Relaxed structures from a DFT study of these cases:
- interstitial N in RhSi (Pnma)
- off-center N on Si's site in RhSi (Pnma)
- off-center N on Rh's site in RhSi (Pnma)

They can include metastable forms and reference structures, such as a clean host or a free molecule. Learned potentials proposed many of the starting structures, and made any amorphous part.

A periodic cell (NRh95Si96), relaxed in r2SCAN:
192
Lattice="-11.0899 9.2842 0 11.0899 9.2842 0 0 -9.2842 -12.7443" pbc="T T T"
Si 1.762 -6.965 -12.392
Si -3.79 -3.866 -12.363
Si 1.748 -3.867 -12.368
Si -9.336 -0.774 -12.395
Si -3.79 -0.776 -12.363
Si 1.748 -0.775 -12.368
Si 7.29 -0.79 -12.403
Si -3.785 2.326 -12.381
Si 1.762 2.323 -12.392
Si 7.305 2.316 -12.381
Si -3.8 5.432 -12.403
Si 1.754 5.416 -12.395
Rh 0.012 -5.435 -11.457
Rh 5.56 -2.321 -11.457
Rh -5.525 0.784 -11.452
Rh 0.012 0.792 -11.457
Rh 0.016 3.873 -11.464
Rh 5.565 3.859 -11.452
Rh 0.016 6.963 -11.465
Rh 0.016 10.054 -11.464
Rh -5.53 -2.321 -11.448
Rh 0.006 -2.321 -11.431
Rh 5.562 0.789 -11.445
Rh -5.528 3.853 -11.445
Rh 2.791 -5.427 -10.856
Rh -8.299 0.77 -10.86
Rh 2.791 0.785 -10.856
Rh 8.33 0.759 -10.855
Rh -2.76 3.883 -10.855
Rh 2.791 3.872 -10.86
Rh -2.76 6.963 -10.857
Rh 2.79 6.963 -10.855
Rh -2.758 -5.419 -10.83
Rh -2.759 -2.321 -10.814
Rh 2.781 -2.321 -10.836
Rh -2.758 0.777 -10.83
Si -1.007 -3.884 -9.91
Si -6.553 -0.773 -9.923
Si -1.007 -0.759 -9.91
Si 4.528 -0.771 -9.927
Si -6.563 2.316 -9.917
Si -1.025 2.337 -9.923
Si 4.527 2.326 -9.917
Si 10.065 2.305 -9.923
Si -6.562 5.413 -9.927
Si -1.022 5.421 -9.932
Si 4.537 5.415 -9.923
Si -1.022 8.506 -9.932
Si 1.034 -5.462 -9.216
Si -4.526 -2.321 -9.168
Si 1.021 -2.321 -9.155
Si -4.521 0.773 -9.182
Si 1.034 0.82 -9.216
Si 6.566 0.771 -9.194
Si -4.524 3.871 -9.194
Si 1.021 3.881 -9.212
Si 6.569 3.869 -9.182
Si -4.532 6.963 -9.2
Si 1.023 6.963 -9.206
Si 1.021 10.045 -9.212
Rh 2.772 -0.75 -8.266
Rh -8.325 2.302 -8.267
Rh -2.786 2.33 -8.26
Rh 2.765 2.34 -8.267
Rh 8.304 2.312 -8.26
Rh -8.317 5.392 -8.266
Rh -2.786 5.423 -8.272
Rh 2.763 5.399 -8.284
Rh -2.786 8.504 -8.272
Rh 2.763 8.527 -8.284
Rh -2.756 -0.779 -8.199
Rh 8.334 5.422 -8.199
Rh 0.032 -3.965 -7.667
Rh 5.534 -0.772 -7.665
Rh 0.032 -0.677 -7.667
Rh -5.556 2.322 -7.656
Rh 5.534 2.32 -7.656
Rh -0.009 2.367 -7.665
Rh -5.556 5.414 -7.665
Rh -0.014 5.423 -7.671
Rh -0.014 8.503 -7.671
Rh -0.009 11.559 -7.665
Rh -5.548 -0.766 -7.649
Rh 5.542 5.409 -7.649
Si -1.532 -2.321 -6.889
Si 3.729 6.963 -6.771
Si -1.745 0.804 -6.713
Si 3.794 0.786 -6.732
Si 9.345 3.838 -6.713
Si -7.296 3.856 -6.732
Si -1.756 3.886 -6.732
Si 3.798 3.88 -6.724
Si -7.304 6.963 -6.745
Si -1.761 6.963 -6.736
Si -1.756 10.041 -6.732
Si 3.798 10.046 -6.724
Si 1.779 -0.755 -6
Si -3.753 -0.742 -5.964
Si 1.754 2.338 -6.005
Si 7.291 2.292 -5.999
Si -3.799 2.35 -5.999
Si -9.311 5.397 -6
Si -3.805 5.425 -6.011
Si 1.737 5.416 -6.013
Si 7.337 5.385 -5.964
Si -3.805 8.501 -6.011
Si 1.737 8.51 -6.013
Si 1.754 11.588 -6.005
Rh 0.01 -2.321 -5.112
Rh 0.019 0.797 -5.085
Rh -5.535 3.869 -5.077
Rh 0.01 3.889 -5.078
Rh 5.565 3.893 -5.076
Rh -5.541 6.963 -5.08
Rh -0.021 6.963 -5.076
Rh 5.388 6.963 -5.082
N 7.51 6.963 -5.097
Rh 0.01 10.038 -5.078
Rh 5.565 10.033 -5.076
Rh -5.535 10.057 -5.077
Rh 0.019 13.129 -5.085
Rh 2.789 0.795 -4.471
Rh -2.754 0.851 -4.463
Rh -8.301 3.847 -4.471
Rh 8.336 3.791 -4.463
Rh -2.763 3.905 -4.468
Rh 2.787 3.886 -4.47
Rh -8.302 6.963 -4.479
Rh -2.776 6.963 -4.471
Rh 2.715 6.963 -4.487
Rh -2.763 10.022 -4.468
Rh 2.787 10.04 -4.47
Si -1.055 -0.796 -3.619
Si -1.055 14.723 -3.619
Si -1.012 2.34 -3.544
Si 4.536 2.336 -3.548
Si -6.565 5.414 -3.546
Si -1.03 5.423 -3.532
Si 4.524 5.44 -3.518
Si -6.565 8.513 -3.546
Si -1.03 8.503 -3.532
Si 4.524 8.487 -3.518
Si -1.012 11.586 -3.544
Si 4.536 11.591 -3.548
Si 7.067 6.963 -3.313
Si 1.01 0.768 -2.831
Si -4.527 3.861 -2.813
Si 1.018 3.876 -2.816
Si 6.56 3.919 -2.821
Si -10.087 6.963 -2.845
Si -4.534 6.963 -2.814
Si 0.996 6.963 -2.813
Si 6.56 10.008 -2.821
Si -4.527 10.066 -2.813
Si 1.018 10.05 -2.816
Si 1.01 13.159 -2.831
Rh 8.302 8.464 -1.975
Rh -2.788 14.746 -1.975
Rh -2.783 2.31 -1.887
Rh 2.764 2.336 -1.896
Rh -2.791 5.419 -1.876
Rh 2.742 5.427 -1.893
Rh -8.334 8.513 -1.9
Rh -2.791 8.507 -1.876
Rh 2.742 8.499 -1.893
Rh -2.783 11.616 -1.887
Rh 2.764 11.591 -1.896
Rh 2.756 14.697 -1.9
Rh -0.021 -0.777 -1.303
Rh -0.011 2.313 -1.295
Rh -5.559 5.412 -1.283
Rh -0.022 5.416 -1.275
Rh 5.506 5.454 -1.28
Rh -5.559 8.514 -1.283
Rh -0.022 8.51 -1.275
Rh 5.506 8.472 -1.28
Rh -5.551 11.631 -1.293
Rh -0.011 11.613 -1.295
Rh 5.539 11.579 -1.293
Rh -0.021 14.703 -1.303
Si -1.758 3.863 -0.361
Si 3.815 3.896 -0.375
Si -7.295 6.963 -0.369
Si 3.791 6.963 -0.355
Si 3.815 10.03 -0.375
Si 9.341 10.048 -0.371
Si -7.291 10.067 -0.374
Si -1.758 10.064 -0.361
Si 3.799 13.143 -0.374
Si -1.749 13.163 -0.371
Si -1.752 16.247 -0.369
Si -1.757 6.963 -0.342
